Relaxed structures: I4/mmm TiGa3(001) on Fm-3m K2S(111)

5 cells of TiGa3(001) on 3 of K2S(111), with [110] along [10-1]; the film is strained by +2.0% and −1.8% in the plane and +0.1% along its normal. The learned potential PET-MAD placed the film on the substrate, for up to three pairs of terminations. DFT then relaxed up to 6 Å on each side of the interface, with the rest of the substrate held and the rest of the film rigid, and the same atoms of each slab alone.

The interface (45 Ga, 30 K, 15 S and 15 Ti atoms), relaxed in r2SCAN+rVV10:
105
Lattice="5.2082 0 0 -2.6041 13.5312 0 0 0 48" pbc="T T F"
K 2.608 1.509 7.398
K 0.004 6.019 7.398
K 2.608 10.53 7.398
S 0.006 3.012 8.45
S 2.61 7.523 8.45
S 0.006 12.033 8.45
K 0.011 0.009 9.531
K 2.615 4.52 9.531
K 0.011 9.03 9.531
K -0.004 3.005 11.651
K 2.6 7.516 11.651
K -0.004 12.026 11.651
S 0 0 12.693
S 2.604 4.51 12.693
S 0 9.021 12.693
K 2.604 1.503 13.756
K 0 6.014 13.756
K 2.604 10.524 13.756
K 0 0 15.882
K 2.604 4.51 15.882
K 0 9.021 15.882
S 2.604 1.503 16.945
S 0 6.014 16.945
S 2.604 10.524 16.945
K 0 3.007 18.008
K 2.604 7.517 18.008
K 0 12.028 18.008
K 2.604 1.503 20.134
K 0 6.014 20.134
K 2.604 10.524 20.134
S 0 3.007 21.198
S 2.604 7.517 21.198
S 0 12.028 21.198
K 2.605 4.507 22.116
K 2.604 13.401 22.219
K 0.001 9.113 22.318
K 0.003 3.028 24.31
K 2.606 7.351 24.265
S 2.607 4.374 25.2
S 0.002 8.839 25.382
K 0.002 11.859 26.095
K 0.003 5.859 26.52
K 2.606 9.569 26.79
K 2.606 1.963 27.01
S 2.605 13.339 27.077
Ti 2.605 13.144 29.436
Ga 2.606 5.004 29.511
Ga -0.001 7.659 29.519
Ga 0.001 2.335 29.633
Ga 0 13.078 29.702
Ga 2.605 10.388 29.83
Ti 0.001 4.972 29.966
Ti 2.603 7.678 29.974
Ti 0 10.308 29.982
Ti 2.605 2.333 30.053
Ga 1.298 0.924 31.972
Ga 3.91 0.925 31.971
Ga 1.306 3.644 32.021
Ga 3.905 3.643 32.023
Ga 1.303 6.324 32.008
Ga 3.906 6.324 32.005
Ga -1.29 8.998 32.026
Ga 1.29 8.997 32.025
Ga -1.29 11.726 31.975
Ga 1.294 11.727 31.974
Ga 2.605 13.094 34.108
Ti 0.001 2.244 34.227
Ga 2.605 2.257 34.167
Ga 0.001 4.965 34.154
Ti 2.606 4.967 34.247
Ti -0.001 7.678 34.249
Ga 2.603 7.68 34.161
Ga 0 10.38 34.176
Ti 2.604 10.407 34.227
Ti 0.001 13.081 34.224
Ga 1.304 0.911 36.409
Ga 3.909 0.912 36.405
Ga 1.305 3.618 36.405
Ga 3.908 3.617 36.409
Ga 1.304 6.323 36.409
Ga 3.909 6.324 36.405
Ga -1.3 9.03 36.409
Ga 1.305 9.031 36.405
Ga -1.299 11.737 36.405
Ga 1.304 11.736 36.409
Ti 2.601 2.262 38.506
Ti -0.003 4.968 38.506
Ti 2.601 7.674 38.506
Ti -0.003 10.38 38.506
Ti 2.601 13.087 38.506
Ga -0.001 2.264 38.615
Ga 2.603 4.97 38.615
Ga -0.001 7.676 38.615
Ga 2.603 10.382 38.615
Ga -0.001 13.089 38.615
Ga 1.303 0.913 40.736
Ga 3.905 0.918 40.741
Ga 1.3 3.624 40.741
Ga 3.907 3.619 40.736
Ga 1.303 6.325 40.736
Ga 3.905 6.331 40.741
Ga -1.302 9.032 40.736
Ga 1.3 9.037 40.741
Ga -1.304 11.743 40.741
Ga 1.303 11.738 40.736

The strained slab of I4/mmm TiGa3(001) alone (45 Ga and 15 Ti atoms), relaxed in r2SCAN+rVV10:
60
Lattice="5.2082 0 0 -2.6041 13.5312 0 0 0 25.6" pbc="T T F"
Ga 0.001 2.239 7.193
Ga 2.605 4.946 7.193
Ga 0.001 7.652 7.193
Ga 2.605 10.358 7.193
Ga 0.001 13.064 7.193
Ti 2.604 2.239 7.562
Ti 0 4.945 7.562
Ti 2.604 7.651 7.562
Ti 0 10.358 7.562
Ti 2.604 13.064 7.562
Ga 1.303 0.886 9.613
Ga 3.907 0.886 9.614
Ga 1.303 3.593 9.614
Ga 3.907 3.593 9.613
Ga 1.303 6.299 9.613
Ga 3.907 6.299 9.614
Ga -1.301 9.005 9.613
Ga 1.303 9.005 9.614
Ga -1.301 11.711 9.614
Ga 1.303 11.711 9.613
Ga 2.604 2.24 11.76
Ga 0 4.946 11.76
Ga 2.604 7.652 11.76
Ga 0 10.359 11.76
Ga 2.604 13.065 11.76
Ti 0 2.24 11.861
Ti 2.604 4.946 11.861
Ti 0 7.652 11.861
Ti 2.604 10.359 11.861
Ti 0 13.065 11.861
Ga 1.303 0.888 14.029
Ga 3.908 0.889 14.025
Ga 1.304 3.595 14.025
Ga 3.907 3.594 14.029
Ga 1.303 6.3 14.029
Ga 3.908 6.301 14.025
Ga -1.301 9.007 14.029
Ga 1.304 9.008 14.025
Ga -1.3 11.714 14.025
Ga 1.303 11.713 14.029
Ti 2.6 2.239 16.126
Ti -0.004 4.945 16.126
Ti 2.6 7.651 16.126
Ti -0.004 10.357 16.126
Ti 2.6 13.064 16.126
Ga -0.002 2.241 16.235
Ga 2.602 4.947 16.235
Ga -0.002 7.653 16.235
Ga 2.602 10.359 16.235
Ga -0.002 13.066 16.235
Ga 1.302 0.89 18.356
Ga 3.904 0.895 18.361
Ga 1.299 3.601 18.361
Ga 3.906 3.596 18.356
Ga 1.302 6.302 18.356
Ga 3.904 6.308 18.361
Ga -1.303 9.008 18.356
Ga 1.3 9.014 18.361
Ga -1.305 11.72 18.361
Ga 1.302 11.715 18.356

The interface (45 Ga, 30 K, 15 S and 15 Ti atoms), relaxed in r2SCAN+rVV10:
105
Lattice="5.2082 0 0 -2.6041 13.5312 0 0 0 48" pbc="T T F"
K 2.608 1.509 7.227
K 0.004 6.019 7.227
K 2.608 10.53 7.227
S 0.006 3.012 8.278
S 2.61 7.523 8.278
S 0.006 12.033 8.278
K 0.011 0.009 9.359
K 2.615 4.52 9.359
K 0.011 9.03 9.359
K -0.004 3.005 11.479
K 2.6 7.516 11.479
K -0.004 12.026 11.479
S 0 0 12.521
S 2.604 4.51 12.521
S 0 9.021 12.521
K 2.604 1.503 13.584
K 0 6.014 13.584
K 2.604 10.524 13.584
K 0 0 15.71
K 2.604 4.51 15.71
K 0 9.021 15.71
S 2.604 1.503 16.773
S 0 6.014 16.773
S 2.604 10.524 16.773
K 0 3.007 17.837
K 2.604 7.517 17.837
K 0 12.028 17.837
K 2.604 1.503 19.963
K 0 6.014 19.963
K 2.604 10.524 19.963
S 0 3.007 21.026
S 2.604 7.517 21.026
S 0 12.028 21.026
K 5.206 -0.001 22.084
K 2.601 4.512 22.105
K 0 9.022 22.103
K -0.01 3.005 24.248
K -0.003 12.028 24.231
K 2.605 7.531 24.263
S 5.197 0.002 25.259
S 2.591 4.509 25.314
S 0.004 9.034 25.306
K 2.599 1.483 26.385
K 0.002 6.014 26.384
K 2.609 10.561 26.402
Ga -0.715 4.37 29.641
Ga 1.889 4.38 29.568
Ga 1.879 7.09 29.61
Ga -0.703 9.797 29.589
Ga -0.708 12.513 29.617
Ga 1.892 12.518 29.616
Ga 1.893 1.676 29.715
Ga 4.501 1.68 29.652
Ga -0.729 7.101 29.669
Ga 1.896 9.783 29.689
Ga 0.595 0.324 31.808
Ti 3.201 0.317 31.8
Ti 0.592 3.037 31.795
Ga 3.196 3.029 31.801
Ga 0.588 5.737 31.782
Ti 3.188 5.726 31.772
Ti 0.581 8.449 31.778
Ga 3.186 8.443 31.801
Ti -2.015 11.158 31.781
Ga 0.586 11.154 31.784
Ga 1.889 1.679 33.959
Ga 4.492 1.678 33.96
Ga -0.712 4.385 33.955
Ga 1.891 4.386 33.956
Ga -0.711 7.088 33.951
Ga 1.892 7.089 33.951
Ga -0.714 9.797 33.956
Ga 1.888 9.8 33.953
Ga -0.716 12.499 33.957
Ga 1.886 12.502 33.96
Ti 0.587 0.325 36.11
Ti 3.191 3.032 36.11
Ti 0.587 5.738 36.11
Ti 3.191 8.444 36.11
Ti 0.587 11.15 36.11
Ga 3.191 0.325 36.221
Ga 0.587 3.031 36.221
Ga 3.191 5.738 36.221
Ga 0.587 8.444 36.221
Ga -2.017 11.15 36.221
Ga 1.895 1.679 38.349
Ga -0.71 4.385 38.349
Ga 1.895 7.091 38.349
Ga -0.71 9.797 38.349
Ga 1.895 12.504 38.349
Ga 4.499 1.674 38.351
Ga 1.895 4.38 38.351
Ga -0.709 7.086 38.351
Ga 1.895 9.792 38.351
Ga -0.709 12.498 38.351
Ti 3.193 0.313 40.446
Ti 0.589 3.019 40.446
Ti 3.193 5.726 40.446
Ti 0.589 8.432 40.446
Ti -2.015 11.138 40.446
Ga 0.589 0.308 40.771
Ga 3.194 3.015 40.771
Ga 0.589 5.721 40.771
Ga 3.193 8.427 40.771
Ga 0.589 11.133 40.771

The strained slab of I4/mmm TiGa3(001) alone (45 Ga and 15 Ti atoms), relaxed in r2SCAN+rVV10:
60
Lattice="5.2082 0 0 -2.6041 13.5312 0 0 0 25.6" pbc="T T F"
Ga 1.877 1.677 7.246
Ga 4.481 1.678 7.245
Ga -0.727 4.384 7.246
Ga 1.877 4.384 7.244
Ga -0.727 7.09 7.244
Ga 1.877 7.09 7.247
Ga -0.727 9.796 7.246
Ga 1.877 9.796 7.245
Ga -0.727 12.502 7.244
Ga 1.877 12.503 7.247
Ga 0.574 0.324 9.413
Ti 3.179 0.324 9.373
Ti 0.574 3.03 9.372
Ga 3.178 3.031 9.413
Ga 0.574 5.737 9.414
Ti 3.178 5.737 9.373
Ti 0.574 8.443 9.373
Ga 3.178 8.443 9.414
Ti -2.03 11.149 9.373
Ga 0.574 11.149 9.414
Ga 1.876 1.677 11.547
Ga 4.48 1.677 11.549
Ga -0.728 4.383 11.547
Ga 1.876 4.383 11.549
Ga -0.728 7.09 11.549
Ga 1.876 7.09 11.547
Ga -0.728 9.796 11.547
Ga 1.876 9.796 11.549
Ga -0.728 12.502 11.549
Ga 1.876 12.502 11.547
Ti 0.574 0.325 13.703
Ti 3.178 3.031 13.703
Ti 0.574 5.737 13.703
Ti 3.178 8.443 13.703
Ti 0.574 11.149 13.703
Ga 3.178 0.324 13.814
Ga 0.574 3.031 13.814
Ga 3.178 5.737 13.814
Ga 0.574 8.443 13.814
Ga -2.03 11.149 13.814
Ga 1.881 1.678 15.942
Ga 4.486 1.673 15.944
Ga -0.723 4.384 15.942
Ga 1.881 4.379 15.944
Ga -0.723 7.085 15.944
Ga 1.881 7.09 15.942
Ga -0.723 9.796 15.942
Ga 1.881 9.791 15.944
Ga -0.723 12.498 15.944
Ga 1.881 12.503 15.942
Ti 3.179 0.312 18.039
Ti 0.575 3.018 18.039
Ti 3.179 5.725 18.039
Ti 0.575 8.431 18.039
Ti -2.029 11.137 18.039
Ga 0.576 0.308 18.364
Ga 3.18 3.014 18.364
Ga 0.576 5.72 18.364
Ga 3.18 8.426 18.364
Ga 0.576 11.133 18.364
